Relaxed crystal structures

CaMgAg (Pnma), relaxed in r2SCAN:
{"group": "Pnma", "cell": {"a": 7.489, "b": 4.503, "c": 8.83}, "sites": [["Ca", "4c", 0.0355, 0.25, 0.6762], ["Mg", "4c", 0.1382, 0.25, 0.0589], ["Ag", "4c", 0.2656, 0.25, 0.3718]]}

Ca3Ag2 (R-3), relaxed in r2SCAN:
{"group": "R-3", "cell": {"a": 9.304, "c": 17.638}, "sites": [["Ca", "3a", 0, 0, 0], ["Ca", "6c", 0, 0, 0.2055], ["Ca", "18f", 0.3226, 0.4135, 0.0724], ["Ag", "18f", 0.3102, 0.059, 0.1024]]}

Ca2Ag (Pnma), relaxed in r2SCAN:
{"group": "Pnma", "cell": {"a": 8.078, "b": 4.693, "c": 9.645}, "sites": [["Ca", "4c", 0.0252, 0.25, 0.6699], ["Ca", "4c", 0.1479, 0.25, 0.0683], ["Ag", "4c", 0.257, 0.25, 0.3759]]}

CaLaAg (Pnma), relaxed in r2SCAN:
{"group": "Pnma", "cell": {"a": 7.155, "b": 5.294, "c": 9.59}, "sites": [["La", "4c", 0.024, 0.25, 0.6856], ["Ca", "4c", 0.1488, 0.25, 0.0752], ["Ag", "4c", 0.2263, 0.25, 0.3977]]}

Ca4LaAg3 (I4/mcm), relaxed in r2SCAN:
{"group": "I4/mcm", "cell": {"a": 7.928, "c": 15.203}, "sites": [["La", "4c", 0, 0, 0], ["Ca", "16l", 0.1672, 0.6672, 0.1479], ["Ag", "4a", 0, 0, 0.25], ["Ag", "8h", 0.376, 0.876, 0]]}

BaCaAg (Pnma), relaxed in r2SCAN:
{"group": "Pnma", "cell": {"a": 8.779, "b": 4.857, "c": 10.468}, "sites": [["Ba", "4c", 0.0221, 0.25, 0.6762], ["Ca", "4c", 0.1414, 0.25, 0.0588], ["Ag", "4c", 0.2798, 0.25, 0.3709]]}

Ca3La2Ag5 (R-3m), relaxed in r2SCAN:
{"group": "R-3m", "cell": {"a": 5.286, "c": 32.381}, "sites": [["Ca", "3a", 0, 0, 0], ["Ca", "6c", 0, 0, 0.198], ["La", "6c", 0, 0, 0.4], ["Ag", "6c", 0, 0, 0.0992], ["Ag", "6c", 0, 0, 0.2988], ["Ag", "3b", 0, 0, 0.5]]}

Ca2LaAg2 (P4/mbm), relaxed in r2SCAN:
{"group": "P4/mbm", "cell": {"a": 8.01, "c": 4.585}, "sites": [["La", "2a", 0, 0, 0], ["Ca", "4h", 0.1653, 0.6653, 0.5], ["Ag", "4g", 0.376, 0.876, 0]]}

SrCaAg (Pnma), relaxed in r2SCAN:
{"group": "Pnma", "cell": {"a": 8.467, "b": 4.806, "c": 10.011}, "sites": [["Sr", "4c", 0.0258, 0.25, 0.6728], ["Ca", "4c", 0.1438, 0.25, 0.0639], ["Ag", "4c", 0.269, 0.25, 0.3729]]}

Sr2CaAg2 (P4/mbm), relaxed in r2SCAN:
{"group": "P4/mbm", "cell": {"a": 8.429, "c": 4.621}, "sites": [["Ca", "2a", 0, 0, 0], ["Sr", "4h", 0.1691, 0.6691, 0.5], ["Ag", "4g", 0.3776, 0.8776, 0]]}
